Relaxed point defects in ZrCoSi (Pnma)

Each is one defect in a periodic cell, named by the atoms that it adds and removes. Nearby atoms may have rearranged, and its site needn't be the most stable one. Unless it was free, the lattice is the bulk crystal's, which may come from another functional.

One Zr vacancy (Co16Si16Zr15, net moment 10.5 μB), relaxed in r2SCAN:
47
Lattice="-6.4479 0 7.0564 -6.4479 0 -7.0564 6.4479 -7.7923 0" pbc="T T T"
Co -2.271 -4.888 -6.613
Zr -0.024 -6.818 -5.684
Zr -3.203 -2.932 -4.954
Si -1.389 -4.892 -4.27
Si -7.837 -0.952 -4.27
Co -5.485 -0.962 -3.999
Co -7.43 -2.934 -3.096
Co -0.982 -2.91 -3.096
Co -0.953 -6.818 -3.013
Si 1.388 -6.818 -2.805
Si -5.077 -2.916 -2.825
Zr -3.232 -4.869 -2.162
Zr -9.68 -0.975 -2.162
Zr -3.201 -0.981 -2.204
Zr -6.441 -4.864 -1.412
Zr -0.011 -4.869 -1.364
Zr -6.459 -0.975 -1.364
Si 4.624 -6.818 -0.779
Si -8.303 -2.942 -0.756
Si -1.855 -2.902 -0.756
Si -1.866 -6.818 -0.675
Co -4.18 -6.818 -0.501
Co 2.322 -6.818 -0.517
Co -4.212 -2.906 -0.482
Co -2.321 -4.845 0.418
Co -8.769 -0.999 0.418
Co -2.271 -0.956 0.443
Si -4.619 -4.879 0.721
Si 1.816 -4.911 0.737
Si -11.067 -0.965 0.721
Si -4.632 -0.933 0.737
Zr -6.447 -2.959 1.355
Zr 0.001 -2.886 1.355
Zr -3.17 -6.818 2.092
Zr 3.158 -6.818 2.134
Zr -3.203 -2.912 2.102
Si -1.291 -4.927 2.679
Si -7.739 -0.917 2.679
Co 1.011 -4.865 3.025
Co -5.437 -0.979 3.025
Co -5.485 -4.882 3.057
Co -0.975 -6.818 3.947
Si -5.077 -2.928 4.231
Si 1.363 -6.818 4.265
Zr -3.201 -4.863 4.852
Zr -6.441 -0.981 5.644
Co -4.212 -2.938 6.574

One Co vacancy (Co15Si16Zr16, net moment 11.4 μB), relaxed in r2SCAN:
47
Lattice="-6.4479 0 7.0564 -6.4479 0 -7.0564 6.4479 -7.7923 0" pbc="T T T"
Co -2.241 -4.846 -6.573
Zr 0.011 -6.818 -5.675
Zr -3.236 -2.923 -4.914
Si -1.384 -4.863 -4.271
Si -7.832 -0.981 -4.271
Co -5.493 -1.003 -4.021
Co -0.981 -6.818 -3.056
Co -7.421 -2.921 -3.05
Co -0.973 -2.923 -3.05
Si 1.352 -6.818 -2.922
Si -5.046 -2.913 -2.784
Zr -3.213 -4.879 -2.147
Zr -9.661 -0.966 -2.147
Zr -3.216 -0.916 -2.102
Zr -6.431 -4.868 -1.379
Zr -0.021 -4.844 -1.408
Zr -6.469 -1.001 -1.408
Si -1.827 -6.818 -0.73
Si 4.617 -6.818 -0.673
Si -8.29 -2.927 -0.739
Si -1.842 -2.917 -0.739
Co -4.183 -6.818 -0.462
Co -4.181 -2.888 -0.481
Co -2.267 -4.867 0.471
Co -8.715 -0.977 0.471
Co -2.241 -0.998 0.483
Si -4.603 -4.853 0.726
Si 1.835 -4.897 0.736
Si -11.051 -0.991 0.726
Si -4.613 -0.947 0.736
Zr -0.007 -6.818 1.392
Zr -6.464 -2.908 1.384
Zr -0.017 -2.936 1.384
Zr -3.212 -6.818 2.129
Zr 3.241 -6.818 2.062
Zr -3.236 -2.921 2.142
Si -1.389 -4.871 2.808
Si -7.837 -0.973 2.808
Co -5.493 -4.841 3.036
Co 0.965 -4.86 3.081
Co -5.483 -0.984 3.081
Co -0.972 -6.818 4.008
Si 1.392 -6.818 4.25
Si -5.046 -2.931 4.272
Zr -3.216 -4.928 4.954
Zr -6.431 -0.976 5.677
Co -4.181 -2.956 6.576

One Si vacancy (Co16Si15Zr16, net moment 11.4 μB), relaxed in r2SCAN:
47
Lattice="-6.4479 0 7.0564 -6.4479 0 -7.0564 6.4479 -7.7923 0" pbc="T T T"
Co -2.234 -4.849 -6.587
Zr 0.008 -6.818 -5.657
Zr -3.216 -2.911 -4.9
Si -1.36 -4.864 -4.261
Si -7.808 -0.98 -4.261
Co -5.431 -0.903 -3.987
Co -1.034 -6.818 -3.074
Co -7.41 -2.93 -3.057
Co -0.962 -2.914 -3.057
Si -5.064 -2.896 -2.793
Zr -3.216 -4.861 -2.158
Zr -9.664 -0.983 -2.158
Zr -3.252 -0.936 -2.111
Zr 0.035 -4.962 -1.463
Zr -6.413 -0.882 -1.463
Zr -6.433 -4.861 -1.385
Si -8.261 -2.902 -0.758
Si -1.813 -2.942 -0.758
Si -1.844 -6.818 -0.748
Si 4.622 -6.818 -0.734
Co -4.164 -6.818 -0.479
Co -4.16 -2.925 -0.465
Co 2.367 -6.818 -0.298
Co -2.247 -4.885 0.462
Co -8.695 -0.959 0.462
Co -2.234 -0.996 0.469
Si -4.583 -4.882 0.717
Si 1.851 -4.853 0.736
Si -11.031 -0.962 0.717
Si -4.597 -0.992 0.736
Zr 0.011 -6.818 1.355
Zr -6.448 -2.932 1.379
Zr 0 -2.912 1.379
Zr -3.238 -6.818 2.168
Zr 3.244 -6.818 2.171
Zr -3.216 -2.934 2.156
Si -1.379 -4.875 2.796
Si -7.827 -0.969 2.796
Co -5.431 -4.941 3.069
Co 0.969 -4.857 3.065
Co -5.479 -0.987 3.065
Co -0.993 -6.818 4.002
Si 1.372 -6.818 4.265
Si -5.064 -2.948 4.264
Zr -3.252 -4.909 4.946
Zr -6.433 -0.983 5.672
Co -4.16 -2.92 6.591
